Relaxed crystal structures

Pb3La2Sn3S12 (Pmc21), relaxed in r2SCAN+rVV10:
{"group": "Pmc2_1", "cell": {"a": 3.974, "b": 20.594, "c": 11.634}, "sites": [["Pb", "2a", 0, 0.0882, 0], ["Pb", "2a", 0, 0.2596, 0.2035], ["Pb", "2a", 0, 0.3755, 0.5689], ["La", "2a", 0, 0.106, 0.6212], ["La", "2a", 0, 0.414, 0.9482], ["Sn", "2b", 0.5, 0.0906, 0.3119], ["Sn", "2b", 0.5, 0.251, 0.8003], ["Sn", "2b", 0.5, 0.4237, 0.29], ["S", "2a", 0, 0.0224, 0.2292], ["S", "2a", 0, 0.1606, 0.3916], ["S", "2a", 0, 0.2455, 0.6493], ["S", "2a", 0, 0.2594, 0.9423], ["S", "2a", 0, 0.4856, 0.2238], ["S", "2b", 0.5, 0.0275, 0.4983], ["S", "2b", 0.5, 0.1273, 0.7992], ["S", "2b", 0.5, 0.1599, 0.1341], ["S", "2b", 0.5, 0.3219, 0.3969], ["S", "2b", 0.5, 0.357, 0.1058], ["S", "2b", 0.5, 0.3728, 0.7716], ["S", "2b", 0.5, 0.484, 0.479]]}

PbSnS3 (Pnma), relaxed in r2SCAN+rVV10:
{"group": "Pnma", "cell": {"a": 8.783, "b": 3.81, "c": 14.061}, "sites": [["Pb", "4c", 0.5054, 0.75, 0.1729], ["Sn", "4c", 0.1683, 0.25, 0.052], ["S", "4c", 0.9819, 0.75, 0.1053], ["S", "4c", 0.3402, 0.75, 0.9928], ["S", "4c", 0.2851, 0.25, 0.2132]]}

Sn2S3 (Pnma), relaxed in r2SCAN+rVV10:
{"group": "Pnma", "cell": {"a": 8.974, "b": 3.758, "c": 14.083}, "sites": [["Sn", "4c", 0.4787, 0.75, 0.1683], ["Sn", "4c", 0.163, 0.25, 0.0517], ["S", "4c", 0.9801, 0.75, 0.1065], ["S", "4c", 0.3367, 0.75, 0.996], ["S", "4c", 0.2844, 0.25, 0.2122]]}

SnS2 (P-3m1), relaxed in r2SCAN+rVV10:
{"group": "P-3m1", "cell": {"a": 3.661, "c": 5.965}, "sites": [["Sn", "1a", 0, 0, 0], ["S", "2d", "1/3", "2/3", 0.2455]]}

LaS2 (P21/c), relaxed in r2SCAN+rVV10:
{"group": "P2_1/c", "cell": {"a": 8.189, "b": 4.127, "c": 8.18, "beta": 90.07}, "sites": [["La", "4e", 0.2767, 0.2894, 0.3695], ["S", "4e", 0.6349, 0.2632, 0.3745], ["S", "4e", 0.0023, 0.8479, 0.3949]]}

PbS2 (P-3m1), relaxed in r2SCAN+rVV10:
{"group": "P-3m1", "cell": {"a": 3.823, "c": 5.755}, "sites": [["Pb", "1a", 0, 0, 0], ["S", "2d", "1/3", "2/3", 0.2657]]}

PbSn2S5 (Pnma), relaxed in r2SCAN+rVV10:
{"group": "Pnma", "cell": {"a": 8.722, "b": 3.724, "c": 24.352}, "sites": [["Pb", "4c", 0.7101, 0.75, 0.22], ["Sn", "4c", 0.1345, 0.75, 0.0445], ["Sn", "4c", 0.4147, 0.25, 0.1317], ["S", "4c", 0.2062, 0.75, 0.1482], ["S", "4c", 0.6037, 0.75, 0.1111], ["S", "4c", 0.4832, 0.25, 0.2336], ["S", "4c", 0.9332, 0.25, 0.0593], ["S", "4c", 0.3333, 0.25, 0.0303]]}

PbSn2S5 (Cmcm), relaxed in r2SCAN+rVV10:
{"group": "Cmcm", "cell": {"a": 3.699, "b": 12.668, "c": 15.699}, "sites": [["Pb", "4c", 0, 0.9441, 0.25], ["Sn", "8f", 0, 0.1963, 0.0978], ["S", "4c", 0, 0.2766, 0.25], ["S", "8f", 0, 0.835, 0.0671], ["S", "8f", 0, 0.5644, 0.1199]]}

PbLa2S4 (I-42d), relaxed in r2SCAN+rVV10:
{"group": "I-42d", "cell": {"a": 8.786, "c": 8.743}, "sites": [["Pb", "4a", 0, 0, 0], ["La", "8d", 0.6353, 0.25, 0.125], ["S", "16e", 0.9254, 0.1738, 0.3074]]}

La2SnS4 (I-42d), relaxed in r2SCAN+rVV10:
{"group": "I-42d", "cell": {"a": 8.733, "c": 8.719}, "sites": [["Sn", "4a", 0, 0, 0], ["La", "8d", 0.6354, 0.25, 0.125], ["S", "16e", 0.9262, 0.176, 0.3057]]}

PbLa4SnS8 (I-4), relaxed in r2SCAN:
{"group": "I-4", "cell": {"a": 8.804, "c": 8.772}, "sites": [["Pb", "2a", 0, 0, 0], ["Sn", "2c", 0, 0.5, 0.25], ["La", "8g", 0.6362, 0.2497, 0.1249], ["S", "8g", 0.9272, 0.1778, 0.3075], ["S", "8g", 0.5742, 0.1741, 0.4421]]}

PbLa10S16 (P-4), relaxed in r2SCAN:
{"group": "P-4", "cell": {"a": 8.801, "c": 8.728}, "sites": [["Pb", "1a", 0, 0, 0], ["La", "2g", 0, 0.5, 0.2445], ["La", "4h", 0.6278, 0.2543, 0.1391], ["La", "4h", 0.1379, 0.7427, 0.6221], ["S", "4h", 0.927, 0.1799, 0.3064], ["S", "4h", 0.4228, 0.6843, 0.8181], ["S", "4h", 0.5777, 0.1678, 0.4548], ["S", "4h", 0.0693, 0.672, 0.9448]]}

SnS (Pnma), relaxed in r2SCAN+rVV10:
{"group": "Pnma", "cell": {"a": 11.176, "b": 3.956, "c": 4.444}, "sites": [["Sn", "4c", 0.1186, 0.25, 0.1289], ["S", "4c", 0.8501, 0.25, 0.4846]]}
